Relaxed crystal structures

Rb3Sb (Fm-3m), relaxed in r2SCAN:
{"group": "Fm-3m", "cell": {"a": 8.842}, "sites": [["Rb", "8c", 0.25, 0.25, 0.25], ["Rb", "4b", 0.5, 0.5, 0.5], ["Sb", "4a", 0, 0, 0]]}

CsRbO (F-43m), relaxed in r2SCAN:
{"group": "F-43m", "cell": {"a": 6.968}, "sites": [["Rb", "4c", 0.25, 0.25, 0.25], ["Cs", "4d", 0.75, 0.75, 0.75], ["O", "4a", 0, 0, 0]]}

RbCuF6 (R-3m), relaxed in r2SCAN:
{"group": "R-3m", "cell": {"a": 7.552, "c": 7.331}, "sites": [["Rb", "3b", 0, 0, 0.5], ["Cu", "3a", 0, 0, 0], ["F", "18h", 0.1091, 0.2182, 0.1404]]}

CsRb3O2 (P-4m2), relaxed in r2SCAN:
{"group": "P-4m2", "cell": {"a": 4.855, "c": 6.868}, "sites": [["Cs", "1a", 0, 0, 0], ["Rb", "1b", 0.5, 0.5, 0], ["Rb", "1c", 0.5, 0.5, 0.5], ["Rb", "1d", 0, 0, 0.5], ["O", "2g", 0, 0.5, 0.2562]]}

Cs2RbAs (F-43m), relaxed in r2SCAN:
{"group": "F-43m", "cell": {"a": 8.713}, "sites": [["Rb", "4c", 0.25, 0.25, 0.25], ["Cs", "4d", 0.75, 0.75, 0.75], ["Cs", "4b", 0.5, 0.5, 0.5], ["As", "4a", 0, 0, 0]]}
